Relaxed structures from a DFT study of SiH3 adsorbed on Si-terminated CoSi2(111) precovered with 6.3 CH2CHCH2 per nm²

They can include metastable forms and reference structures, such as a clean host or a free molecule. Learned potentials proposed many of the starting structures, and made any amorphous part.

A slab (C21Co36H35Si72), relaxed in rev-vdW-DF2 with the first 54 atoms held:
164
Lattice="11.3475 0 0 -5.6737 9.8272 0 0 0 30" pbc="T T F"
Si 0 2.184 6
Si 3.783 2.184 6
Si 7.565 2.184 6
Si -1.891 5.46 6
Si 1.891 5.46 6
Si 5.674 5.46 6
Si -3.782 8.735 6
Si 0 8.735 6
Si 3.783 8.735 6
Co 1.891 1.092 6.772
Co 5.674 1.092 6.772
Co 9.456 1.092 6.772
Co 0 4.368 6.772
Co 3.783 4.368 6.772
Co 7.565 4.368 6.772
Co -1.891 7.643 6.772
Co 1.891 7.643 6.772
Co 5.674 7.643 6.772
Si 0 0 7.544
Si 3.783 0 7.544
Si 7.565 0 7.544
Si -1.891 3.276 7.544
Si 1.891 3.276 7.544
Si 5.674 3.276 7.544
Si -3.783 6.552 7.544
Si 0 6.552 7.544
Si 3.783 6.552 7.544
Si 1.891 1.092 9.088
Si 5.674 1.092 9.088
Si 9.456 1.092 9.088
Si 0 4.368 9.088
Si 3.783 4.368 9.088
Si 7.565 4.368 9.088
Si -1.891 7.643 9.088
Si 1.891 7.643 9.088
Si 5.674 7.643 9.088
Co 0 0 9.861
Co 3.783 0 9.861
Co 7.565 0 9.861
Co -1.891 3.276 9.861
Co 1.891 3.276 9.861
Co 5.674 3.276 9.861
Co -3.783 6.552 9.861
Co 0 6.552 9.861
Co 3.783 6.552 9.861
Si 0 2.184 10.633
Si 3.783 2.184 10.633
Si 7.565 2.184 10.633
Si -1.891 5.46 10.633
Si 1.891 5.46 10.633
Si 5.674 5.46 10.633
Si -3.782 8.735 10.633
Si 0 8.735 10.633
Si 3.783 8.735 10.633
Si 1.879 3.263 12.139
Si 5.666 3.253 12.13
Si -0.019 6.524 12.149
Si 3.776 6.537 12.142
Si 7.569 6.536 12.143
Si -1.911 9.79 12.14
Si 1.905 9.806 12.128
Si 5.676 9.797 12.147
Si 9.454 3.27 12.15
Co -0.019 8.704 12.937
Co 3.751 2.149 12.999
Co 7.546 2.15 13.005
Co -0.016 2.165 13.021
Co 1.869 5.439 13.015
Co 5.652 5.428 13.016
Co 3.764 8.713 13.038
Co -1.912 5.461 13.065
Co -3.791 8.688 13.058
Si 1.88 1.06 13.533
Si 5.66 1.057 13.483
Si 3.766 4.349 13.533
Si 7.551 4.341 13.53
Si 1.876 7.635 13.542
Si 9.455 1.071 13.551
Si -0.009 4.368 13.563
Si 5.658 7.621 13.554
Si -1.86 7.664 13.648
Si 0.755 2.59 15.248
Si 4.508 2.57 15.232
Si 0.589 9.053 15.248
Si 8.261 2.525 15.258
Si 2.606 5.849 15.285
Si 6.35 5.812 15.291
Si -1.236 5.911 15.329
Si -3.129 9.115 15.34
Si 4.469 9.122 15.34
Co 6.398 1.431 15.543
Co 2.634 1.484 15.594
Co 10.22 1.504 15.64
Co 4.487 4.73 15.623
Co 8.275 4.715 15.614
Co 6.361 7.999 15.643
Co 0.69 4.804 15.664
Co 2.559 8.062 15.652
Co -1.282 8.052 15.989
Si -1.183 3.66 16.422
Si 0.726 0.422 16.635
Si 4.512 0.497 16.585
Si 6.367 3.625 16.607
Si 2.608 3.663 16.607
Si 4.465 6.941 16.63
Si 0.754 6.954 16.644
Si 8.238 0.404 16.658
Si -3.206 6.841 16.705
C -1.055 8.334 18.061
H 1.255 2.764 18.301
H 6.375 2.115 18.45
C 0.053 7.344 18.392
C -0.904 9.814 18.384
C 8.705 0.682 18.528
H 9.098 1.712 18.538
C 6.53 3.204 18.489
C 2.201 3.32 18.453
H 7.18 5.521 18.464
H 3.759 5.635 18.483
C 4.386 6.547 18.501
H -1.996 8.008 18.499
C -4.836 9.819 18.51
H 9.585 0.019 18.59
H -2.422 5.536 18.647
C -3.302 6.197 18.551
H 5.808 8.967 18.573
H -3.83 9.378 18.614
H 5.767 0.269 18.74
H 7.592 3.35 18.744
H 5.378 6.208 18.824
H -0.387 6.411 18.778
H 2.91 2.58 18.859
H 1.317 5.242 19.038
H 4.023 0.349 19.108
H 0.785 7.7 19.133
H 2.814 7.882 19.192
H 4.571 3.691 19.355
C 1.93 4.419 19.417
C 5.644 3.752 19.547
C 3.788 7.481 19.482
H -0.323 1.539 19.604
C 7.879 0.455 19.75
C 0.571 0.909 19.658
C -3.475 7.017 19.782
H -4.375 7.633 19.836
H 1.649 9.344 19.828
C 6.052 4.263 20.713
C 2.33 4.451 20.694
C 4.296 7.81 20.675
C 1.316 0.952 20.768
C 7.842 1.279 20.802
H 8.391 2.224 20.81
C -2.652 7.006 20.839
H 2.214 0.336 20.879
H -1.741 6.401 20.855
H 7.111 4.365 20.961
H 5.249 7.409 21.023
H 2.938 3.65 21.123
H 2.078 5.288 21.346
H 3.774 8.499 21.341
H 5.334 4.625 21.452
H 1.058 1.61 21.598
H 7.256 1.044 21.692
H -2.864 7.605 21.727
